Relaxed crystal structures

Y4PtCu3 (Pmm2), relaxed in r2SCAN:
{"group": "Pmm2", "cell": {"a": 3.776, "b": 4.461, "c": 10.337}, "sites": [["Y", "1a", 0, 0, 0], ["Y", "1b", 0, 0.5, 0.2788], ["Y", "1c", 0.5, 0, 0.5033], ["Y", "1d", 0.5, 0.5, 0.7785], ["Pt", "1a", 0, 0, 0.7184], ["Cu", "1b", 0, 0.5, 0.5625], ["Cu", "1c", 0.5, 0, 0.2094], ["Cu", "1d", 0.5, 0.5, 0.0703]]}

Y4ZnGa3 (Pmm2), relaxed in r2SCAN:
{"group": "Pmm2", "cell": {"a": 4.231, "b": 4.116, "c": 10.976}, "sites": [["Y", "1a", 0, 0, 0], ["Y", "1b", 0, 0.5, 0.2803], ["Y", "1c", 0.5, 0, 0.4986], ["Y", "1d", 0.5, 0.5, 0.7818], ["Zn", "1a", 0, 0, 0.7118], ["Ga", "1b", 0, 0.5, 0.5635], ["Ga", "1c", 0.5, 0, 0.213], ["Ga", "1d", 0.5, 0.5, 0.0677]]}

Y4ZnGa3 (Imm2), relaxed in revTPSS:
{"group": "Imm2", "cell": {"a": 3.996, "b": 4.285, "c": 21.812}, "sites": [["Y", "2a", 0, 0, 0], ["Y", "2a", 0, 0, 0.3926], ["Y", "2b", 0, 0.5, 0.1447], ["Y", "2b", 0, 0.5, 0.7529], ["Zn", "2a", 0, 0, 0.5369], ["Ga", "2a", 0, 0, 0.8595], ["Ga", "2b", 0, 0.5, 0.2851], ["Ga", "2b", 0, 0.5, 0.6097]]}

Y4SbTe3 (Pm-3m), relaxed in r2SCAN:
{"group": "Pm-3m", "cell": {"a": 6.17}, "sites": [["Y", "1a", 0, 0, 0], ["Y", "3c", 0, 0.5, 0.5], ["Sb", "1b", 0.5, 0.5, 0.5], ["Te", "3d", 0.5, 0, 0]]}

Y4Ag3In (R-3m), relaxed in r2SCAN:
{"group": "R-3m", "cell": {"a": 5.179, "c": 25.389}, "sites": [["Y", "6c", 0, 0, 0.1217], ["Y", "6c", 0, 0, 0.3721], ["Ag", "3a", 0, 0, 0], ["Ag", "6c", 0, 0, 0.2478], ["In", "3b", 0, 0, 0.5]]}

Y4PtAl3 (Pmm2), relaxed in r2SCAN:
{"group": "Pmm2", "cell": {"a": 3.876, "b": 4.398, "c": 11.321}, "sites": [["Y", "1a", 0, 0, 0], ["Y", "1b", 0, 0.5, 0.3136], ["Y", "1c", 0.5, 0, 0.5276], ["Y", "1d", 0.5, 0.5, 0.802], ["Pt", "1a", 0, 0, 0.7314], ["Al", "1b", 0, 0.5, 0.5916], ["Al", "1c", 0.5, 0, 0.227], ["Al", "1d", 0.5, 0.5, 0.0905]]}

Y4ZnGa3 (Im-3m), relaxed in r2SCAN:
{"group": "Im-3m", "cell": {"a": 7.127}, "sites": [["Y", "8c", 0.25, 0.25, 0.25], ["Zn", "2a", 0, 0, 0], ["Ga", "6b", 0, 0.5, 0.5]]}

Y4SbTe3 (R-3m), relaxed in r2SCAN:
{"group": "R-3m", "cell": {"a": 4.371, "c": 42.821}, "sites": [["Y", "6c", 0, 0, 0.1268], ["Y", "6c", 0, 0, 0.373], ["Sb", "3a", 0, 0, 0], ["Te", "3b", 0, 0, 0.5], ["Te", "6c", 0, 0, 0.2496]]}
